Relaxed point defects in BeHgZnTe3 (C2221)

Each is one defect in a periodic cell, named by the atoms that it adds and removes. Nearby atoms may have rearranged, and its site needn't be the most stable one. Unless it was free, the lattice is the bulk crystal's, which may come from another functional.

One Be vacancy (Be17Hg18Te54Zn18, charge -2), relaxed in r2SCAN+rVV10:
107
Lattice="8.9512 9.2195 -6.0779 -8.9512 9.2195 6.0779 8.9512 9.2195 12.1559" pbc="T T T"
Te 8.965 10.349 -4.576
Be 7.479 9.286 -3.019
Te 5.923 10.632 -1.699
Te 2.983 7.515 -1.308
Te 2.95 13.76 -1.31
Be 1.446 6.098 -0.005
Zn 4.53 9.208 0.019
Be 1.45 12.337 0
Hg 7.41 12.3 -0.014
Zn 4.52 15.412 0.084
Te 2.96 17.124 1.224
Te 2.963 4.682 1.307
Te 2.969 10.906 1.315
Te 11.929 13.953 1.306
Te -0.008 7.39 1.508
Te 8.944 10.474 1.508
Te 0.001 13.611 1.507
Te 8.933 16.629 1.511
Te 5.967 7.796 1.728
Te 5.978 13.953 1.738
Hg 1.682 15.41 2.942
Hg 1.391 2.988 2.979
Zn 4.375 6.102 3.011
Hg 1.509 9.219 3.022
Be 7.494 9.208 3.037
Be -1.436 12.325 3.009
Zn 4.409 12.289 3.047
Hg 10.483 12.276 3.035
Zn 13.355 15.349 3.039
Be 7.504 15.351 3.049
Zn 4.387 18.348 3.003
Be -1.474 6.152 3.052
Te -3.015 7.537 4.346
Te -2.966 13.705 4.339
Te 5.976 10.615 4.36
Te 5.985 16.745 4.369
Te 0.032 17.173 4.518
Te 0.001 4.881 4.554
Te -0.012 11.03 4.552
Te 8.961 14.09 4.562
Te 2.963 7.53 4.744
Te 2.981 19.82 4.727
Te 2.974 13.685 4.768
Te 11.945 16.759 4.776
Te -6.003 10.53 4.861
Zn -4.418 12.236 5.992
Hg -1.496 15.396 6.029
Be 1.441 6.14 6.079
Hg -1.595 9.221 6.063
Zn 4.53 9.2 6.058
Be 1.444 12.287 6.075
Hg 7.46 12.265 6.105
Zn 4.557 15.34 6.083
Be 10.409 15.36 6.081
Be 1.456 18.437 6.053
Hg 7.426 18.422 6.087
Zn 13.53 18.445 6.092
Zn 4.527 21.47 6.061
Te 2.983 10.892 7.384
Te 11.934 13.961 7.383
Te 2.986 17.033 7.38
Te 11.945 20.121 7.4
Te 8.976 10.485 7.627
Te -0.016 13.553 7.591
Te 8.961 16.617 7.617
Te 8.957 22.769 7.596
Te 5.941 7.804 7.777
Te -3.006 10.885 7.814
Te 5.976 13.946 7.811
Te 14.946 17.037 7.804
Te 5.968 20.101 7.802
Hg 1.543 9.198 9.108
Be 7.487 9.161 9.102
Be -1.463 12.269 9.106
Zn 4.409 12.273 9.144
Be 7.513 15.333 9.14
Hg 1.53 15.356 9.108
Zn 13.376 15.369 9.089
Zn 4.4 18.425 9.12
Hg 10.511 18.437 9.131
Be 7.495 21.51 9.11
Hg 10.642 12.237 9.198
Zn 13.324 21.561 9.152
Te 5.99 10.617 10.433
Te -2.99 13.672 10.425
Te 5.976 16.753 10.432
Te 5.979 22.911 10.429
Te 0.005 11.017 10.636
Te 8.954 14.039 10.636
Te 0.002 17.169 10.641
Te 8.962 20.258 10.634
Te 2.981 13.695 10.854
Te 2.986 19.831 10.85
Hg 7.504 24.67 12.049
Be 1.455 12.284 12.16
Hg -1.535 15.349 12.156
Zn 4.541 15.38 12.188
Be 1.458 18.431 12.179
Hg 7.428 18.446 12.15
Zn 4.565 21.516 12.155
Hg 7.508 12.21 12.267
Te 2.981 17.042 13.501
Te 5.972 13.959 13.884
Te 5.985 20.119 13.874
Hg 1.383 15.451 15.25
Zn 4.372 18.514 15.241
Te 0.018 17.309 16.735

One Zn vacancy (Be18Hg18Te54Zn17, charge -2), relaxed in r2SCAN+rVV10:
107
Lattice="8.9512 9.2195 -6.0779 -8.9512 9.2195 6.0779 8.9512 9.2195 12.1559" pbc="T T T"
Te 8.937 10.485 -4.562
Be 7.494 9.21 -3.036
Te 5.958 10.604 -1.719
Te 2.983 7.536 -1.307
Te 2.979 13.681 -1.303
Be 1.441 6.14 0.009
Zn 4.541 9.214 0.035
Be 1.46 12.267 0.019
Hg 7.42 12.298 -0.003
Zn 4.552 15.357 0.019
Te 2.99 4.764 1.324
Te 2.968 10.87 1.343
Te 11.956 13.993 1.326
Te 2.981 17.037 1.324
Te 8.954 10.487 1.511
Te 0.009 13.55 1.533
Te 8.99 16.629 1.527
Te 0.029 7.425 1.55
Te 5.971 13.959 1.739
Te 5.942 7.817 1.765
Hg 1.533 3.08 3.033
Be -1.45 6.149 3.032
Hg 10.489 12.314 3.019
Be 7.521 15.369 3.028
Zn 13.451 15.433 3.018
Zn 4.414 18.446 3.043
Zn 4.315 6.184 3.138
Be 7.465 9.284 3.059
Zn 4.501 12.197 3.073
Be -1.432 12.27 3.061
Hg 1.573 15.339 3.072
Hg 1.675 9.121 3.17
Te -2.972 7.545 4.37
Te 5.848 10.448 4.412
Te -2.973 13.685 4.358
Te 5.971 16.756 4.352
Te -0.004 4.88 4.549
Te 0.049 11.021 4.556
Te 8.932 14.078 4.571
Te -0.005 17.158 4.562
Te 11.913 16.768 4.736
Te -5.986 10.629 4.768
Te 3.016 13.654 4.765
Te 2.988 19.848 4.766
Te 3.101 7.594 4.942
Hg 7.28 12.205 5.948
Be 1.487 6.167 6.022
Zn 13.485 18.426 6.046
Be -7.501 9.213 6.087
Hg -1.466 9.221 6.088
Zn -4.41 12.297 6.092
Be 1.488 12.272 6.148
Zn 4.561 15.336 6.093
Hg -1.562 15.374 6.126
Be 10.398 15.369 6.056
Be 1.455 18.439 6.075
Hg 7.428 18.459 6.05
Zn 4.552 21.551 6.072
Te 3.102 10.843 7.227
Te 11.927 13.963 7.384
Te 2.976 17.023 7.392
Te 11.933 20.118 7.384
Te 8.899 10.478 7.581
Te -0.007 13.561 7.61
Te 8.943 16.631 7.589
Te 8.913 22.789 7.571
Te 5.847 7.97 7.764
Te -2.968 10.898 7.809
Te 5.987 13.929 7.802
Te 14.912 17.038 7.796
Te 5.97 20.114 7.795
Hg 1.668 9.306 8.989
Zn 4.309 12.262 9.029
Be 7.463 9.148 9.104
Be -1.452 12.307 9.147
Hg 10.436 12.266 9.078
Be 7.494 15.347 9.104
Zn 13.355 15.349 9.118
Zn 4.399 18.439 9.112
Hg 10.494 18.432 9.109
Be 7.508 21.509 9.116
Zn 13.357 21.506 9.12
Hg 1.493 15.376 9.157
Te 5.938 10.615 10.393
Te -2.969 13.724 10.442
Te 5.971 16.758 10.427
Te 5.974 22.902 10.427
Te 0.032 11.01 10.612
Te 8.946 14.091 10.639
Te 8.955 20.236 10.639
Te -0.04 17.173 10.656
Te 2.984 13.682 10.839
Te 2.969 19.833 10.844
Hg 7.373 12.271 12.125
Hg 7.43 24.577 12.149
Be 1.436 12.301 12.153
Zn 4.537 15.358 12.154
Be 1.423 18.436 12.162
Hg 7.436 18.418 12.172
Zn 4.555 21.502 12.152
Hg -1.677 15.465 12.271
Te 2.974 17.036 13.475
Te 5.97 13.964 13.88
Te 5.974 20.102 13.893
Hg 1.509 15.34 15.185
Zn 4.396 18.428 15.217
Te 0.009 17.168 16.722

One Hg vacancy (Be18Hg17Te54Zn18, charge -2), relaxed in r2SCAN+rVV10:
107
Lattice="8.9512 9.2195 -6.0779 -8.9512 9.2195 6.0779 8.9512 9.2195 12.1559" pbc="T T T"
Te 8.953 10.483 -4.553
Be 7.497 9.217 -3.031
Te 5.961 10.61 -1.711
Te 2.986 7.536 -1.304
Te 3.011 13.705 -1.286
Zn 4.638 15.458 -0.087
Be 1.457 6.138 0.028
Zn 4.54 9.216 0.035
Be 1.474 12.293 0.014
Hg 7.408 12.323 0.002
Te 3.009 4.721 1.309
Te 11.919 13.983 1.317
Te 8.74 16.72 1.328
Te 3.023 17.058 1.31
Te 2.949 10.859 1.352
Te 8.95 10.488 1.515
Te 0.015 13.537 1.547
Te 0.028 7.409 1.562
Te 5.97 7.809 1.749
Te 5.949 13.984 1.72
Be 7.506 9.218 3.049
Zn 4.406 12.287 3.028
Hg 10.495 12.29 3.04
Hg 1.586 15.373 3.014
Be 7.548 15.398 2.972
Zn 13.342 15.37 3.048
Zn 4.497 18.544 2.975
Hg 1.538 3.081 3.053
Zn 4.366 6.148 3.067
Be -1.502 6.204 3.094
Zn -4.449 9.122 3.136
Be -1.395 12.25 3.116
Hg 1.372 9.34 3.185
Te 5.967 16.76 4.32
Te 5.969 10.611 4.362
Te -3 13.658 4.368
Te -2.775 7.697 4.501
Te 8.959 14.116 4.544
Te 0.004 4.882 4.558
Te 0.006 17.16 4.556
Te 11.898 16.787 4.739
Te 2.934 7.555 4.767
Te -5.93 10.602 4.787
Te -0.204 10.924 4.758
Te 2.967 13.667 4.77
Te 2.997 19.831 4.754
Be 1.386 12.244 6.024
Zn 4.547 15.365 6.049
Hg 7.419 18.446 6.021
Be 1.388 6.19 6.142
Be -7.478 9.216 6.086
Zn 4.51 9.21 6.079
Hg 7.433 12.308 6.063
Hg -1.549 15.35 6.074
Be 10.412 15.365 6.075
Be 1.458 18.442 6.069
Zn 13.49 18.419 6.069
Zn 4.524 21.519 6.092
Zn -4.31 12.2 6.192
Te 2.938 10.871 7.396
Te 11.934 13.958 7.392
Te 2.984 17.036 7.392
Te 11.935 20.108 7.393
Te 8.959 10.489 7.609
Te -0.014 13.545 7.606
Te 8.939 16.632 7.589
Te 8.946 22.774 7.589
Te -2.777 10.731 7.673
Te 5.966 7.817 7.804
Te 5.962 13.965 7.805
Te 14.918 17.03 7.808
Te 5.975 20.107 7.798
Hg 1.377 9.085 8.977
Be 7.502 9.21 9.121
Be -1.514 12.23 9.081
Zn 4.387 12.265 9.099
Hg 1.513 15.346 9.101
Zn 13.363 15.34 9.132
Be 7.499 15.36 9.124
Zn 4.409 18.437 9.121
Hg 10.478 18.43 9.122
Be 7.501 21.506 9.12
Zn 13.351 21.514 9.128
Hg 10.525 12.271 9.156
Te 5.973 10.615 10.434
Te -3.006 13.666 10.416
Te 5.984 16.774 10.446
Te 5.967 22.907 10.434
Te 0.023 11.013 10.601
Te 8.955 14.093 10.649
Te 0.013 17.166 10.649
Te 8.954 20.246 10.649
Te 2.983 13.687 10.843
Te 2.991 19.832 10.857
Be 1.444 12.275 12.144
Hg -1.57 15.346 12.128
Hg 7.394 12.305 12.191
Zn 4.542 15.372 12.166
Be 1.466 18.428 12.179
Hg 7.442 18.428 12.216
Zn 4.576 21.494 12.186
Hg 7.447 24.56 12.178
Te 3.007 17.05 13.5
Te 5.96 13.99 13.91
Te 5.978 20.104 13.926
Hg 1.557 15.347 15.197
Te 0.011 17.166 16.719
